Relaxed structures: I41/amd NbBO4(110) on P42/mnm TiO2(101)

2 cells of NbBO4(110) on 2 of TiO2(101), with [001] along [10-1]; the film is strained by +4.4% and −0.4% in the plane and −1.9% along its normal. The learned potential PET-MAD placed the film on the substrate, for up to three pairs of terminations. DFT then relaxed up to 6 Å on each side of the interface, with the rest of the substrate held and the rest of the film rigid, and the same atoms of each slab alone.

The interface (16 B, 16 Nb, 128 O and 32 Ti atoms), relaxed in r2SCAN+rVV10:
192
Lattice="0 5.4581 0 -9.175 0 0 0 0 50.4" pbc="T T F"
O -8.214 1.795 6.933
O -3.626 1.795 6.933
O -7.845 4.523 6.934
O -3.257 4.523 6.934
Ti -8.947 0.342 7.738
Ti -4.359 0.342 7.738
Ti -7.109 3.07 7.738
Ti -2.522 3.07 7.738
O -5.978 1.435 8.378
O -1.391 1.435 8.378
O -5.492 4.165 8.379
O -0.904 4.165 8.379
O -8.252 0.213 9.411
O -3.664 0.213 9.411
O -7.805 2.943 9.411
O -3.218 2.943 9.411
Ti -6.774 1.361 10.091
Ti -2.187 1.361 10.091
Ti -4.694 4.089 10.089
Ti -0.107 4.089 10.089
O -5.501 2.569 10.88
O -0.913 2.569 10.88
O -5.969 5.298 10.88
O -1.381 5.298 10.88
O -7.771 1.347 11.848
O -3.183 1.347 11.848
O -8.284 4.076 11.85
O -3.697 4.076 11.85
Ti -4.588 2.554 12.617
Ti 0 2.554 12.617
Ti -6.881 5.283 12.617
Ti -2.294 5.283 12.617
O -5.485 0.998 13.373
O -0.898 0.998 13.373
O -5.983 3.727 13.373
O -1.396 3.727 13.373
O -8.277 2.507 14.346
O -3.689 2.507 14.346
O -7.779 5.237 14.346
O -3.192 5.237 14.346
Ti -4.588 0.952 15.102
Ti 0 0.952 15.102
Ti -6.881 3.681 15.102
Ti -2.294 3.681 15.102
O -5.983 2.125 15.859
O -1.396 2.125 15.859
O -5.485 4.854 15.859
O -0.898 4.854 15.859
O -8.277 0.905 16.832
O -3.689 0.905 16.832
O -7.779 3.634 16.832
O -3.192 3.634 16.832
Ti -6.881 2.078 17.588
Ti -2.294 2.078 17.588
Ti -4.588 4.807 17.588
Ti 0 4.807 17.588
O -5.983 0.522 18.344
O -1.396 0.522 18.344
O -5.485 3.251 18.344
O -0.898 3.251 18.344
O -7.779 2.032 19.317
O -3.192 2.032 19.317
O -8.277 4.761 19.317
O -3.689 4.761 19.317
Ti -6.881 0.476 20.074
Ti -2.294 0.476 20.074
Ti -4.588 3.205 20.074
Ti 0 3.205 20.074
O -5.518 1.677 20.808
O -5.967 4.415 20.814
O -1.389 4.382 20.846
O -0.925 1.646 20.876
O -7.81 0.444 21.775
O -3.235 0.389 21.781
O -8.261 3.148 21.76
O -3.683 3.142 21.792
Ti -4.698 1.559 22.515
Ti -6.945 4.301 22.499
Ti -2.278 4.334 22.529
Ti -0.061 1.466 22.619
O -5.561 0.12 23.347
O -5.982 2.853 23.337
O -0.997 0.1 23.372
O -1.293 2.845 23.393
O -3.686 1.524 24.148
O -7.928 4.339 24.121
O -8.17 1.427 24.347
O -3.192 4.187 24.299
Ti -2.383 2.492 24.911
Ti -7.081 2.755 24.942
Ti -4.481 5.287 25.006
Ti -8.963 5.293 25.483
O -1.088 1.429 25.816
O -5.785 4.292 25.836
O -8.278 3.482 26.263
O -3.642 0.52 26.405
O -6.186 2.026 26.513
O -2.885 2.94 26.703
O -1.281 4.736 26.685
O -7.772 0.278 26.831
Nb -2.141 1.041 27.523
B -6.821 1.166 27.503
B -2.049 3.809 27.532
Nb -6.791 3.904 27.55
O -5.934 0.187 28.186
O -1.259 2.825 28.259
O -7.468 2.11 28.387
O -2.806 4.74 28.397
O -5.189 3.438 28.803
O -0.607 0.686 28.882
O -3.613 1.508 28.91
O -8.209 4.26 28.951
B -4.44 2.471 29.642
Nb -4.421 5.199 29.647
Nb -9.025 2.463 29.686
B -9.032 5.203 29.696
O -5.266 1.512 30.402
O -8.249 0.701 30.488
O -3.674 3.427 30.457
O -0.673 4.237 30.45
O -1.357 2.054 31.036
O -5.938 4.788 31.019
O -2.966 0.142 31.056
O -7.546 2.877 31.066
Nb -6.736 1.103 31.821
B -2.148 1.103 31.823
B -6.735 3.832 31.823
Nb -2.148 3.832 31.821
O -1.369 0.139 32.613
O -2.93 2.068 32.609
O -5.956 2.868 32.613
O -7.518 4.797 32.609
O -5.225 0.702 33.191
O -8.251 1.504 33.187
O -0.637 3.432 33.191
O -3.664 4.233 33.187
B -9.03 2.468 33.976
Nb -4.442 2.467 33.978
Nb -9.029 5.197 33.978
B -4.442 5.197 33.976
O -3.643 0.697 34.76
O -0.651 1.507 34.76
O -8.23 3.426 34.76
O -5.239 4.236 34.76
O -7.531 0.143 35.35
O -2.944 2.872 35.35
O -5.937 2.063 35.352
O -1.349 4.792 35.352
B -6.735 1.103 36.135
Nb -2.148 1.103 36.133
Nb -6.736 3.832 36.133
B -2.148 3.832 36.135
O -5.956 0.139 36.925
O -7.518 2.068 36.92
O -1.369 2.868 36.925
O -2.93 4.797 36.92
O -0.637 0.702 37.503
O -3.664 1.504 37.499
O -5.225 3.432 37.503
O -8.251 4.233 37.499
Nb -9.029 2.467 38.29
B -4.442 2.468 38.288
B -9.03 5.197 38.288
Nb -4.442 5.197 38.29
O -8.235 0.695 39.072
O -5.234 1.51 39.072
O -3.648 3.424 39.072
O -0.647 4.239 39.072
O -2.934 0.147 39.647
O -1.359 2.059 39.648
O -7.522 2.876 39.647
O -5.947 4.788 39.648
B -2.147 1.103 40.41
B -6.734 3.832 40.41
Nb -6.736 1.103 40.45
Nb -2.149 3.832 40.45
O -1.319 0.159 41.2
O -2.975 2.045 41.2
O -5.906 2.888 41.2
O -7.563 4.774 41.2
O -5.374 0.617 41.878
O -8.098 1.591 41.878
O -0.787 3.346 41.878
O -3.51 4.32 41.878
Nb -4.441 2.466 42.493
Nb -9.029 5.195 42.493
B -9.03 2.467 42.739
B -4.442 5.196 42.739
O -3.893 0.906 43.481
O -0.404 1.299 43.479
O -8.481 3.635 43.481
O -4.992 4.028 43.479

The strained slab of I41/amd NbBO4(110) alone (16 B, 16 Nb and 64 O atoms), relaxed in r2SCAN+rVV10:
96
Lattice="0 5.4581 0 -9.175 0 0 0 0 30.24" pbc="T T F"
O -6.608 2.665 6.555
O -1.622 5.033 6.843
O -7.423 0.285 6.865
O -2.734 2.688 6.877
B -7.217 1.599 7.234
B -2.154 3.859 7.598
Nb -2.177 1.125 7.848
Nb -6.782 4.142 7.854
O -5.588 0.08 8.366
O -7.683 2.141 8.438
O -1.181 2.965 8.406
O -3.014 4.691 8.501
O -0.685 0.743 9.129
O -3.614 1.496 9.146
O -5.304 3.333 9.078
O -8.224 4.368 9.133
B -4.498 2.423 9.893
Nb -9.056 2.518 9.887
Nb -4.447 5.117 9.87
B -9.069 5.264 9.933
O -8.285 0.746 10.698
O -5.282 1.464 10.653
O -3.701 3.386 10.689
O -0.672 4.269 10.665
O -1.374 2.078 11.25
O -7.558 2.892 11.248
O -5.977 4.777 11.246
O -2.949 0.137 11.26
Nb -6.757 1.104 12.038
B -2.169 1.104 12.04
B -6.756 3.833 12.04
Nb -2.17 3.833 12.038
O -1.39 0.14 12.83
O -2.951 2.069 12.826
O -5.978 2.869 12.83
O -7.539 4.798 12.826
O -5.246 0.704 13.408
O -8.272 1.505 13.405
O -0.658 3.433 13.408
O -3.685 4.234 13.405
B -9.051 2.469 14.193
Nb -4.463 2.469 14.195
Nb -9.05 5.198 14.195
B -4.463 5.198 14.193
O -3.664 0.698 14.977
O -0.673 1.508 14.977
O -8.251 3.427 14.977
O -5.26 4.237 14.977
O -7.553 0.144 15.567
O -5.958 2.064 15.569
O -2.965 2.873 15.567
O -1.37 4.793 15.569
B -6.756 1.104 16.352
Nb -2.17 1.104 16.35
Nb -6.757 3.833 16.35
B -2.169 3.833 16.352
O -5.978 0.14 17.142
O -7.539 2.069 17.138
O -1.39 2.869 17.142
O -2.951 4.798 17.138
O -0.658 0.704 17.72
O -3.685 1.505 17.716
O -5.246 3.433 17.72
O -8.272 4.234 17.716
Nb -9.05 2.469 18.507
B -4.463 2.469 18.505
B -9.051 5.198 18.505
Nb -4.463 5.198 18.507
O -8.257 0.697 19.29
O -5.255 1.511 19.289
O -3.669 3.425 19.29
O -0.668 4.24 19.289
O -2.956 0.148 19.865
O -1.381 2.06 19.865
O -7.543 2.877 19.865
O -5.968 4.79 19.865
B -2.168 1.104 20.627
B -6.755 3.833 20.627
Nb -6.757 1.104 20.668
Nb -2.17 3.833 20.668
O -1.34 0.16 21.417
O -2.997 2.046 21.417
O -5.927 2.889 21.417
O -7.584 4.775 21.417
O -5.395 0.618 22.096
O -8.119 1.592 22.095
O -0.808 3.347 22.096
O -3.532 4.321 22.095
Nb -4.462 2.467 22.71
Nb -9.05 5.197 22.71
B -9.051 2.468 22.956
B -4.464 5.197 22.956
O -3.914 0.907 23.699
O -0.425 1.3 23.696
O -8.502 3.636 23.699
O -5.013 4.029 23.696
